Relaxed structures: I4/mmm TiAl3(001) on R-3m CuGaO2(01-12)

5 cells of TiAl3(001) on 4 of CuGaO2(01-12), with [2-10] along [4-1-3-1]; the film is strained by −0.9% and −1.9% in the plane and +0.5% along its normal. The learned potential PET-MAD placed the film on the substrate, for up to three pairs of terminations. DFT then relaxed up to 6 Å on each side of the interface, with the rest of the substrate held and the rest of the film rigid, and the same atoms of each slab alone.

The strained slab of I4/mmm TiAl3(001) alone (45 Al and 15 Ti atoms), relaxed in r2SCAN+rVV10:
60
Lattice="5.92 5.9763 0 -5.92 5.9763 0 0 0 24" pbc="T T F"
Al 3.206 3.52 6.592
Al -0.346 4.716 6.592
Al -3.898 5.911 6.592
Al 4.39 7.106 6.592
Al 0.838 8.301 6.592
Ti 0.838 2.325 6.723
Ti -2.714 3.52 6.723
Ti 2.022 5.911 6.723
Ti -1.53 7.106 6.723
Ti -0.346 10.692 6.723
Al 0.246 0.532 8.823
Al -0.938 2.923 8.823
Al 1.43 4.118 8.823
Al -2.122 5.314 8.823
Al 3.798 5.314 8.823
Al 0.246 6.509 8.823
Al -3.306 7.704 8.823
Al 2.614 7.704 8.823
Al -0.938 8.899 8.823
Al 1.43 10.095 8.823
Al 0.839 2.326 10.953
Al -2.713 3.521 10.954
Ti 3.207 3.521 11.001
Ti -0.346 4.716 11.001
Ti -3.897 5.911 11.001
Al 2.022 5.911 10.954
Al -1.53 7.107 10.954
Ti 4.391 7.107 11.001
Ti 0.839 8.302 11.001
Al -0.346 10.692 10.954
Al 0.246 0.533 13.123
Al -0.936 2.924 13.127
Al 1.43 4.119 13.123
Al -2.122 5.314 13.123
Al 3.8 5.314 13.127
Al 0.248 6.51 13.127
Al -3.304 7.705 13.127
Al 2.614 7.705 13.123
Al -0.938 8.9 13.123
Al 1.432 10.095 13.127
Al 3.205 3.52 15.23
Al -0.347 4.715 15.23
Al -3.899 5.91 15.23
Al 4.389 7.106 15.23
Al 0.837 8.301 15.23
Ti 0.838 2.324 15.28
Ti -2.714 3.52 15.28
Ti 2.022 5.91 15.28
Ti -1.53 7.105 15.28
Ti -0.346 10.691 15.28
Al 0.244 0.533 17.346
Al -0.942 2.925 17.347
Al 1.428 4.119 17.346
Al -2.124 5.314 17.346
Al 3.794 5.315 17.347
Al 0.242 6.51 17.347
Al -3.31 7.706 17.347
Al 2.612 7.704 17.346
Al -0.94 8.899 17.346
Al 1.426 10.096 17.347

The interface (45 Al, 36 Cu, 36 Ga, 72 O and 15 Ti atoms), relaxed in r2SCAN+rVV10:
204
Lattice="5.92 5.9763 0 -5.92 5.9763 0 0 0 48" pbc="T T F"
O -0.001 1.851 7.351
O -2.961 7.828 7.351
O -0.001 7.828 7.351
O 2.959 7.828 7.351
Cu 0.001 0.082 7.92
Ga -1.481 2.864 7.938
Ga 1.479 2.864 7.938
Cu -2.959 6.058 7.92
Cu 0.001 6.058 7.92
Cu 2.961 6.058 7.92
Ga -1.481 8.841 7.938
Ga 1.479 8.841 7.938
O -2.959 4.229 8.305
O 0.001 4.229 8.305
O 2.961 4.229 8.305
O 0.001 10.205 8.305
O -1.479 2.615 9.855
O 1.481 2.615 9.855
O -1.479 8.591 9.855
O 1.481 8.591 9.855
Ga -2.96 3.848 10.289
Ga 0 3.848 10.289
Ga 2.96 3.848 10.289
Ga 0 9.824 10.289
Cu -4.437 6.814 10.355
Cu -1.477 6.814 10.355
Cu 1.483 6.814 10.355
Cu 4.442 6.814 10.355
O -4.439 5.037 10.829
O -1.479 5.037 10.829
O 1.481 5.037 10.829
O 4.441 5.037 10.829
O -2.96 3.352 12.228
O 0 3.352 12.228
O 2.96 3.352 12.228
O 0 9.328 12.228
Cu 0 1.578 12.757
Ga -4.44 4.566 12.757
Ga -1.48 4.566 12.757
Ga 1.48 4.566 12.757
Ga 4.44 4.566 12.757
Cu -2.96 7.554 12.757
Cu 0 7.554 12.757
Cu 2.96 7.554 12.757
O -2.96 5.78 13.286
O 0 5.78 13.286
O 2.96 5.78 13.286
O 0 11.757 13.286
O -1.48 4.085 14.684
O 1.48 4.085 14.684
O -1.48 10.061 14.684
O 1.48 10.061 14.684
Cu -1.48 2.311 15.213
Cu 1.48 2.311 15.213
Ga -2.96 5.299 15.213
Ga 0 5.299 15.213
Ga 2.96 5.299 15.213
Cu -1.48 8.287 15.213
Cu 1.48 8.287 15.213
Ga 0 11.276 15.213
O -4.44 6.513 15.743
O -1.48 6.513 15.743
O 1.48 6.513 15.743
O 4.44 6.513 15.743
O -2.96 4.818 17.14
O 0 4.818 17.14
O 2.96 4.818 17.14
O 0 10.794 17.14
Cu -2.96 3.044 17.67
Cu 0 3.044 17.67
Cu 2.96 3.044 17.67
Ga -4.44 6.032 17.67
Ga -1.48 6.032 17.67
Ga 1.48 6.032 17.67
Ga 4.44 6.032 17.67
Cu 0 9.021 17.67
O 0 1.27 18.199
O -2.96 7.247 18.199
O 0 7.246 18.199
O 2.96 7.247 18.199
O -4.44 5.551 19.597
O -1.48 5.551 19.597
O 1.48 5.551 19.597
O 4.44 5.551 19.597
Ga 0 0.789 20.126
Cu -1.48 3.777 20.126
Cu 1.48 3.777 20.126
Ga -2.96 6.765 20.126
Ga 0 6.765 20.126
Ga 2.96 6.765 20.126
Cu -1.48 9.754 20.126
Cu 1.48 9.754 20.126
O -1.48 2.003 20.655
O 1.48 2.003 20.655
O -1.48 7.979 20.655
O 1.48 7.979 20.655
O 0 0.308 22.053
O -2.96 6.284 22.053
O 0 6.284 22.053
O 2.96 6.284 22.053
Ga -1.48 1.522 22.582
Ga 1.48 1.522 22.582
Cu -2.96 4.51 22.582
Cu 0 4.51 22.582
Cu 2.96 4.51 22.582
Ga -1.48 7.498 22.582
Ga 1.48 7.498 22.582
Cu 0 10.486 22.582
O -0.006 2.738 23.122
O -2.955 8.718 23.103
O -0.008 8.713 23.106
O 2.967 8.714 23.112
O -4.434 7.032 24.497
O -1.494 7.011 24.494
O 1.481 7.02 24.486
O 4.447 7.006 24.506
Cu 1.461 5.243 24.967
Cu 4.462 5.22 25.007
Cu -4.431 5.255 24.995
Ga -0.02 8.214 25.021
Ga 2.981 8.222 25.024
Ga -2.951 8.268 25.012
Ga -0.003 2.25 25.059
Cu -1.496 5.24 25.057
O 1.466 9.458 25.515
O -1.479 3.481 25.632
O 1.483 3.5 25.551
O -1.464 9.451 25.625
O -2.976 7.749 26.897
O 0.009 7.678 26.897
O 2.931 7.76 26.914
O 0.033 1.774 26.951
Cu -3.086 5.965 27.383
Ga 1.48 8.924 27.36
Ga 1.522 3.006 27.455
Ga -1.478 2.934 27.585
Ga -1.491 8.883 27.581
Cu 0.119 5.973 27.709
O -3.088 4.233 28.069
O 2.929 4.241 28.077
Cu -5.646 6.094 28.064
O 0.066 4.128 28.162
O 0.09 9.922 28.196
Cu 3.277 6.447 28.387
Al -3.254 4.64 29.895
Al 2.728 4.603 29.894
Al 0.189 3.516 29.984
Al 1.461 7.023 30.038
Al -4.534 7.093 30.027
Al 0.136 9.46 29.989
Al -2.081 2.228 30.131
Al -2.136 8.144 30.115
Al -0.886 5.935 30.15
Al 4.983 5.938 30.188
Ti 2.001 8.87 32.023
Al 2.027 2.849 32.085
Al -1.522 4.061 32.103
Ti 0.877 5.228 32.056
Al -5.08 5.272 32.093
Ti -2.725 6.434 32.083
Ti -1.529 10.043 32.071
Ti -0.335 1.687 32.17
Al 3.205 6.474 32.175
Al -0.341 7.631 32.163
Al -2.121 2.272 34.248
Al 0.252 3.466 34.241
Al 2.623 4.65 34.236
Al -3.306 4.657 34.231
Al -0.939 5.848 34.245
Al -4.489 7.048 34.247
Al 1.429 7.046 34.247
Al -2.116 8.241 34.239
Al 0.253 9.441 34.234
Al 4.989 5.849 34.255
Al -0.343 1.668 36.427
Ti 2.026 2.864 36.366
Ti -1.526 4.059 36.366
Ti -5.078 5.254 36.366
Al 0.841 5.253 36.427
Al -2.712 6.449 36.427
Ti 3.21 6.449 36.366
Ti -0.342 7.644 36.366
Al 2.025 8.839 36.427
Al -1.528 10.034 36.427
Al -2.12 2.264 38.574
Al 0.248 3.46 38.571
Al -3.304 4.655 38.571
Al 2.616 4.655 38.574
Al -0.936 5.85 38.574
Al 4.984 5.851 38.571
Al -4.488 7.045 38.574
Al 1.432 7.046 38.571
Al -2.12 8.241 38.571
Al 0.248 9.436 38.574
Ti -0.347 1.663 40.641
Ti 0.837 5.249 40.641
Ti -2.715 6.444 40.641
Ti 2.021 8.835 40.641
Ti -1.531 10.03 40.641
Al 2.022 2.858 40.731
Al -1.53 4.053 40.731
Al -5.082 5.248 40.731
Al 3.206 6.443 40.731
Al -0.346 7.639 40.731

The strained slab of I4/mmm TiAl3(001) alone (45 Al and 15 Ti atoms), relaxed in r2SCAN+rVV10:
60
Lattice="5.92 5.9763 0 -5.92 5.9763 0 0 0 24" pbc="T T F"
Al -2.12 2.25 6.674
Al 0.248 3.445 6.674
Al -3.304 4.64 6.674
Al 2.615 4.641 6.674
Al -0.936 5.836 6.674
Al 4.984 5.835 6.674
Al -4.489 7.031 6.674
Al 1.432 7.03 6.674
Al -2.12 8.226 6.674
Al 0.247 9.422 6.675
Ti -0.344 1.652 8.695
Ti 0.84 5.238 8.695
Ti -2.712 6.434 8.695
Ti 2.024 8.824 8.695
Ti -1.528 10.019 8.695
Al 2.024 2.848 8.783
Al -1.528 4.043 8.782
Al -5.08 5.238 8.782
Al 3.208 6.434 8.782
Al -0.344 7.629 8.783
Al -2.12 2.251 10.863
Al 0.248 3.446 10.866
Al -3.304 4.641 10.866
Al 2.616 4.642 10.863
Al -0.936 5.837 10.863
Al 4.984 5.836 10.866
Al -4.488 7.032 10.863
Al 1.432 7.031 10.866
Al -2.12 8.226 10.866
Al 0.248 9.423 10.863
Al -0.345 1.654 13.043
Ti 2.025 2.849 12.982
Ti -1.527 4.045 12.982
Ti -5.079 5.24 12.982
Al 0.839 5.239 13.043
Al -2.713 6.435 13.043
Ti 3.209 6.435 12.982
Ti -0.343 7.63 12.982
Al 2.023 8.825 13.043
Al -1.529 10.02 13.043
Al -2.122 2.25 15.19
Al 0.247 3.446 15.187
Al -3.305 4.641 15.187
Al 2.614 4.641 15.19
Al -0.938 5.836 15.19
Al 4.983 5.837 15.187
Al -4.49 7.031 15.19
Al 1.431 7.032 15.187
Al -2.121 8.227 15.187
Al 0.246 9.422 15.19
Ti -0.349 1.649 17.257
Al 2.02 2.844 17.347
Al -1.532 4.039 17.347
Al -5.084 5.234 17.347
Ti 0.835 5.235 17.257
Ti -2.717 6.43 17.257
Al 3.204 6.429 17.347
Al -0.348 7.625 17.347
Ti 2.019 8.821 17.257
Ti -1.533 10.016 17.257
